Relaxed structures: P4/mmm BaNb7O9(001) on Pnma BiCuS2(001)

4 cells of BaNb7O9(001) on 3 of BiCuS2(001), with [110] along [100]; the film is strained by +4.2% and −1.5% in the plane and −0.7% along its normal. The learned potential PET-MAD placed the film on the substrate, for up to three pairs of terminations. DFT then relaxed up to 6 Å on each side of the interface, with the rest of the substrate held and the rest of the film rigid, and the same atoms of each slab alone.

The interface (4 Ba, 24 Bi, 24 Cu, 28 Nb, 36 O and 48 S atoms), relaxed in r2SCAN+rVV10:
164
Lattice="0 6.1787 0 -11.6752 0 0 0 0 53.76" pbc="T T F"
S -8.757 5.334 6.964
S -4.865 5.334 6.964
S -0.973 5.334 6.964
Cu -8.754 1.258 7.659
Cu -4.863 1.258 7.659
Cu -0.971 1.258 7.659
S -10.7 2.244 8.139
S -6.808 2.244 8.139
S -2.916 2.244 8.139
Bi -10.703 4.765 8.662
Bi -6.811 4.765 8.662
Bi -2.92 4.765 8.662
Bi -8.76 1.469 10.64
Bi -4.868 1.469 10.64
Bi -0.976 1.469 10.64
S -8.757 3.982 11.117
S -4.865 3.982 11.117
S -0.973 3.982 11.117
Cu -10.702 4.657 12.178
Cu -6.811 4.657 12.178
Cu -2.919 4.657 12.178
S -10.702 0.754 12.292
S -6.811 0.754 12.292
S -2.919 0.754 12.292
S -10.702 3.844 14.309
S -6.811 3.844 14.309
S -2.919 3.844 14.309
Cu -10.702 1.568 14.424
Cu -6.811 1.568 14.424
Cu -2.919 1.568 14.424
S -8.756 0.854 15.475
S -4.865 0.854 15.475
S -0.973 0.854 15.475
Bi -8.756 4.52 16.007
Bi -4.865 4.52 16.007
Bi -0.973 4.52 16.007
Bi -10.702 1.659 17.787
Bi -6.811 1.659 17.787
Bi -2.919 1.659 17.787
S -10.702 5.324 18.319
S -6.811 5.324 18.319
S -2.919 5.324 18.319
Cu -8.756 4.611 19.37
Cu -4.865 4.611 19.37
Cu -0.973 4.611 19.37
S -8.756 2.335 19.485
S -4.865 2.335 19.485
S -0.973 2.335 19.485
S -8.756 5.424 21.501
S -4.865 5.424 21.501
S -0.973 5.424 21.501
Cu -8.756 1.521 21.616
Cu -4.865 1.521 21.616
Cu -0.973 1.521 21.616
S -10.702 2.235 22.667
S -6.811 2.235 22.667
S -2.919 2.235 22.667
Bi -10.702 4.748 23.199
Bi -6.811 4.748 23.199
Bi -2.919 4.748 23.199
Bi -8.756 1.431 24.979
Bi -4.865 1.431 24.979
Bi -0.973 1.431 24.979
S -8.756 3.944 25.511
S -4.865 3.944 25.511
S -0.973 3.944 25.511
Cu -10.702 4.657 26.562
Cu -6.811 4.657 26.562
Cu -2.919 4.657 26.562
S -10.702 0.754 26.677
S -6.811 0.754 26.677
S -2.919 0.754 26.677
S -10.702 3.844 28.694
S -6.811 3.844 28.694
S -2.919 3.844 28.694
Cu -10.702 1.568 28.808
Cu -6.811 1.568 28.808
Cu -2.919 1.568 28.808
S -4.877 0.923 29.94
S -0.956 0.915 29.946
S -8.761 1.058 30.075
Bi -8.756 4.554 30.305
Bi -4.859 4.527 30.358
Bi -0.98 4.527 30.358
Bi -2.929 1.733 32.211
Bi -10.696 1.759 32.216
Bi -6.813 1.783 32.169
S -2.92 5.369 32.822
Cu -8.758 4.472 33.127
S -6.815 5.54 33.166
Cu -4.909 4.476 33.287
Cu -0.933 4.489 33.312
S -10.696 5.539 33.252
S -8.738 2.354 33.904
S -4.817 2.357 33.963
S -1.044 2.363 33.96
Ba -6.002 0.617 36.449
Ba -0.057 0.605 36.474
Ba -3.01 3.799 36.465
O -8.87 0.565 36.628
O -3.024 0.683 36.592
Ba -8.874 3.974 36.59
O -5.963 4.019 36.597
O -0.113 4.024 36.603
Nb -3.031 0.743 38.52
O -10.327 2.301 38.485
O -7.406 2.299 38.483
O -4.487 2.304 38.479
O -1.571 2.302 38.482
Nb -5.937 3.845 38.541
O -10.329 5.389 38.54
O -7.404 5.392 38.538
O -4.482 5.387 38.514
O -1.577 5.388 38.519
Nb -8.865 0.757 38.563
Nb -0.122 3.844 38.552
O -5.947 0.757 40.629
O -0.115 0.756 40.63
Nb -10.331 2.299 40.593
Nb -7.4 2.307 40.592
Nb -4.488 2.297 40.588
Nb -1.571 2.3 40.588
O -8.868 3.842 40.63
O -3.031 3.841 40.628
Nb -10.331 5.387 40.603
Nb -7.401 5.38 40.602
Nb -4.491 5.386 40.597
Nb -1.569 5.382 40.598
Nb -8.87 0.756 42.663
Nb -3.032 0.756 42.663
O -10.328 2.305 42.699
O -7.406 2.297 42.698
O -4.49 2.305 42.699
O -1.569 2.297 42.698
Nb -5.951 3.845 42.663
Nb -0.113 3.845 42.663
O -10.325 5.386 42.698
O -7.409 5.394 42.699
O -4.488 5.386 42.698
O -1.571 5.394 42.699
O -5.951 0.752 44.733
O -0.113 0.752 44.733
O -8.87 3.841 44.733
O -3.032 3.841 44.733
Nb -10.316 2.283 44.877
Nb -7.408 2.306 44.878
Nb -4.478 2.283 44.877
Nb -1.571 2.306 44.878
Nb -10.327 5.396 44.878
Nb -7.397 5.373 44.877
Nb -4.489 5.396 44.878
Nb -1.559 5.373 44.877
Nb -8.865 0.762 46.773
Nb -3.028 0.762 46.773
Nb -5.946 3.851 46.773
Nb -0.109 3.851 46.773
O -10.323 2.3 46.896
O -7.407 2.299 46.897
O -4.486 2.3 46.896
O -1.57 2.299 46.897
O -10.326 5.388 46.897
O -7.404 5.39 46.896
O -4.489 5.388 46.897
O -1.567 5.39 46.896

The strained slab of P4/mmm BaNb7O9(001) alone (4 Ba, 28 Nb and 36 O atoms), relaxed in r2SCAN+rVV10:
68
Lattice="0 6.1787 0 -11.6752 0 0 0 0 24" pbc="T T F"
O -8.887 0.871 6.819
O -3.05 0.872 6.819
O -5.968 3.808 6.818
O -0.13 3.809 6.818
Ba -5.973 0.862 6.976
Ba -0.136 0.86 6.977
Ba -8.893 3.837 6.977
Ba -3.055 3.837 6.977
Nb -8.89 0.796 8.847
Nb -3.053 0.796 8.847
O -10.349 2.344 8.779
O -7.432 2.345 8.779
O -4.511 2.344 8.779
O -1.594 2.345 8.779
Nb -5.971 3.892 8.847
Nb -0.134 3.892 8.847
O -10.35 5.433 8.755
O -7.431 5.433 8.756
O -4.512 5.433 8.755
O -1.593 5.433 8.756
O -5.971 0.799 10.901
O -0.133 0.799 10.901
Nb -10.35 2.345 10.872
Nb -7.431 2.344 10.872
Nb -4.513 2.346 10.872
Nb -1.594 2.344 10.872
O -8.889 3.89 10.9
O -3.052 3.89 10.9
Nb -10.351 5.431 10.867
Nb -7.43 5.433 10.867
Nb -4.514 5.431 10.867
Nb -1.593 5.433 10.867
Nb -8.892 0.801 12.933
Nb -3.054 0.801 12.933
Nb -5.973 3.89 12.933
Nb -0.136 3.89 12.933
O -10.35 2.349 12.968
O -7.429 2.342 12.968
O -4.513 2.349 12.968
O -1.591 2.342 12.968
O -10.348 5.431 12.968
O -7.431 5.439 12.968
O -4.51 5.431 12.968
O -1.594 5.439 12.968
O -5.973 0.796 15.003
O -0.136 0.796 15.003
O -8.892 3.886 15.003
O -3.055 3.886 15.003
Nb -10.338 2.328 15.147
Nb -4.5 2.328 15.147
Nb -7.431 2.351 15.148
Nb -1.593 2.351 15.148
Nb -10.349 5.44 15.148
Nb -7.419 5.417 15.147
Nb -4.512 5.44 15.148
Nb -1.581 5.417 15.147
Nb -8.887 0.807 17.043
Nb -3.05 0.807 17.043
Nb -5.969 3.896 17.043
Nb -0.131 3.896 17.043
O -10.345 2.345 17.166
O -7.43 2.344 17.166
O -4.508 2.345 17.166
O -1.592 2.344 17.166
O -10.348 5.433 17.166
O -7.427 5.434 17.166
O -4.511 5.433 17.166
O -1.589 5.434 17.166

The interface (4 Ba, 24 Bi, 24 Cu, 28 Nb, 36 O and 48 S atoms), relaxed in r2SCAN+rVV10:
164
Lattice="0 6.1787 0 -11.6752 0 0 0 0 53.76" pbc="T T F"
S -8.757 5.334 7.078
S -4.865 5.334 7.078
S -0.973 5.334 7.078
Cu -8.754 1.258 7.773
Cu -4.863 1.258 7.773
Cu -0.971 1.258 7.773
S -10.7 2.244 8.253
S -6.808 2.244 8.253
S -2.916 2.244 8.253
Bi -10.703 4.765 8.776
Bi -6.811 4.765 8.776
Bi -2.92 4.765 8.776
Bi -8.76 1.469 10.754
Bi -4.868 1.469 10.754
Bi -0.976 1.469 10.754
S -8.757 3.982 11.23
S -4.865 3.982 11.23
S -0.973 3.982 11.23
Cu -10.702 4.657 12.291
Cu -6.811 4.657 12.291
Cu -2.919 4.657 12.291
S -10.702 0.754 12.406
S -6.811 0.754 12.406
S -2.919 0.754 12.406
S -10.702 3.844 14.423
S -6.811 3.844 14.423
S -2.919 3.844 14.423
Cu -10.702 1.568 14.538
Cu -6.811 1.568 14.538
Cu -2.919 1.568 14.538
S -8.756 0.854 15.588
S -4.865 0.854 15.588
S -0.973 0.854 15.588
Bi -8.756 4.52 16.121
Bi -4.865 4.52 16.121
Bi -0.973 4.52 16.121
Bi -10.702 1.659 17.9
Bi -6.811 1.659 17.9
Bi -2.919 1.659 17.9
S -10.702 5.324 18.433
S -6.811 5.324 18.433
S -2.919 5.324 18.433
Cu -8.756 4.611 19.483
Cu -4.865 4.611 19.483
Cu -0.973 4.611 19.483
S -8.756 2.335 19.598
S -4.865 2.335 19.598
S -0.973 2.335 19.598
S -8.756 5.424 21.615
S -4.865 5.424 21.615
S -0.973 5.424 21.615
Cu -8.756 1.521 21.73
Cu -4.865 1.521 21.73
Cu -0.973 1.521 21.73
S -10.702 2.235 22.781
S -6.811 2.235 22.781
S -2.919 2.235 22.781
Bi -10.702 4.748 23.313
Bi -6.811 4.748 23.313
Bi -2.919 4.748 23.313
Bi -8.756 1.431 25.093
Bi -4.865 1.431 25.093
Bi -0.973 1.431 25.093
S -8.756 3.944 25.625
S -4.865 3.944 25.625
S -0.973 3.944 25.625
Cu -10.702 4.657 26.676
Cu -6.811 4.657 26.676
Cu -2.919 4.657 26.676
S -10.702 0.754 26.79
S -6.811 0.754 26.79
S -2.919 0.754 26.79
S -10.702 3.844 28.807
S -6.811 3.844 28.807
S -2.919 3.844 28.807
Cu -10.702 1.568 28.922
Cu -6.811 1.568 28.922
Cu -2.919 1.568 28.922
S -0.973 0.835 29.943
S -8.716 0.907 30.064
S -4.904 0.908 30.063
Bi -0.973 4.485 30.398
Bi -8.602 4.566 30.591
Bi -5.019 4.567 30.591
Bi -10.786 1.746 32.228
Bi -2.834 1.746 32.228
Bi -6.809 1.526 32.556
S -10.721 5.468 32.984
S -2.901 5.468 32.981
Cu -0.973 4.526 33.516
Cu -8.78 4.626 33.583
Cu -4.841 4.625 33.583
S -8.934 2.436 33.978
S -4.684 2.436 33.98
S -0.972 2.352 33.979
S -6.81 5.514 33.989
O -11.159 0.817 36.479
O -8.254 0.828 36.53
O -5.347 0.826 36.531
O -2.442 0.817 36.479
Nb -9.679 2.371 36.522
Nb -3.927 2.371 36.522
O -11.16 3.934 36.476
O -8.251 3.933 36.526
O -5.35 3.936 36.526
O -2.441 3.934 36.476
Nb -0.965 5.471 36.506
Nb -6.803 5.49 36.559
Nb -11.188 0.827 38.475
Nb -8.269 0.836 38.523
Nb -5.332 0.844 38.523
Nb -2.411 0.819 38.475
Nb -11.187 3.927 38.473
Nb -8.27 3.917 38.517
Nb -5.33 3.909 38.518
Nb -2.413 3.935 38.473
O -6.803 2.379 38.638
O -0.965 2.378 38.596
O -9.726 5.466 38.62
O -3.88 5.466 38.619
O -11.184 0.832 40.643
O -2.42 0.839 40.644
Nb -9.732 2.379 40.646
Nb -3.879 2.379 40.646
O -11.184 3.924 40.643
O -2.419 3.917 40.643
Nb -0.968 5.467 40.643
O -8.264 0.837 40.66
O -5.34 0.83 40.659
O -8.264 3.919 40.658
O -5.34 3.926 40.658
Nb -6.806 5.467 40.652
Nb -8.264 0.814 42.75
Nb -2.426 0.814 42.75
Nb -11.182 0.855 42.749
Nb -5.345 0.855 42.749
O -6.822 2.376 42.687
O -0.985 2.376 42.687
Nb -11.182 3.903 42.75
Nb -8.263 3.944 42.749
Nb -5.345 3.903 42.75
Nb -2.426 3.944 42.749
O -9.741 5.465 42.687
O -3.904 5.465 42.687
Nb -9.731 2.379 44.73
Nb -3.894 2.379 44.73
Nb -6.812 5.468 44.73
Nb -0.975 5.468 44.73
O -11.191 0.83 44.842
O -8.265 0.841 44.843
O -5.353 0.83 44.842
O -2.427 0.841 44.843
O -11.184 3.93 44.843
O -8.272 3.919 44.842
O -5.346 3.93 44.843
O -2.434 3.919 44.842
Ba -6.808 2.386 46.629
Ba -0.97 2.386 46.629
Ba -9.727 5.475 46.629
Ba -3.889 5.475 46.629
O -9.754 2.369 46.759
O -3.916 2.369 46.759
O -6.835 5.458 46.759
O -0.997 5.458 46.759

The strained slab of P4/mmm BaNb7O9(001) alone (4 Ba, 28 Nb and 36 O atoms), relaxed in r2SCAN+rVV10:
68
Lattice="0 6.1787 0 -11.6752 0 0 0 0 24" pbc="T T F"
O -11.165 0.878 6.89
O -8.246 0.879 6.89
O -5.328 0.879 6.89
O -2.409 0.879 6.89
O -11.165 3.968 6.89
O -8.246 3.967 6.89
O -5.328 3.968 6.89
O -2.409 3.968 6.89
Nb -9.708 2.426 6.997
Nb -3.87 2.426 6.997
Nb -6.789 5.515 6.998
Nb -0.951 5.515 6.998
Nb -11.165 0.883 8.904
Nb -8.247 0.876 8.904
Nb -5.327 0.883 8.904
Nb -2.409 0.876 8.904
Nb -11.163 3.963 8.905
Nb -8.248 3.97 8.904
Nb -5.326 3.964 8.905
Nb -2.41 3.97 8.905
O -6.789 2.424 9.022
O -0.952 2.424 9.023
O -9.708 5.513 9.025
O -3.871 5.513 9.025
O -11.166 0.874 11.051
O -8.25 0.882 11.051
O -5.328 0.874 11.051
O -2.412 0.882 11.051
Nb -9.712 2.424 11.064
Nb -3.874 2.424 11.065
O -11.167 3.973 11.051
O -8.248 3.965 11.051
O -5.33 3.973 11.051
O -2.411 3.965 11.051
Nb -6.793 5.513 11.068
Nb -0.955 5.513 11.068
O -6.809 2.421 13.091
O -0.972 2.421 13.091
O -9.728 5.51 13.091
O -3.89 5.51 13.091
Nb -11.169 0.9 13.153
Nb -8.25 0.859 13.154
Nb -5.331 0.9 13.153
Nb -2.413 0.859 13.154
Nb -11.169 3.948 13.154
Nb -5.331 3.948 13.154
Nb -8.25 3.99 13.153
Nb -2.412 3.99 13.153
Nb -9.718 2.424 15.134
Nb -3.88 2.424 15.134
Nb -6.799 5.514 15.134
Nb -0.962 5.514 15.134
O -11.177 0.875 15.247
O -8.252 0.886 15.247
O -5.34 0.875 15.247
O -2.414 0.886 15.247
O -11.17 3.976 15.247
O -8.259 3.965 15.247
O -5.333 3.976 15.247
O -2.421 3.965 15.247
Ba -6.795 2.431 17.033
Ba -0.957 2.431 17.033
Ba -9.713 5.521 17.033
Ba -3.876 5.521 17.033
O -9.74 2.414 17.163
O -3.903 2.414 17.163
O -6.822 5.503 17.163
O -0.984 5.503 17.163
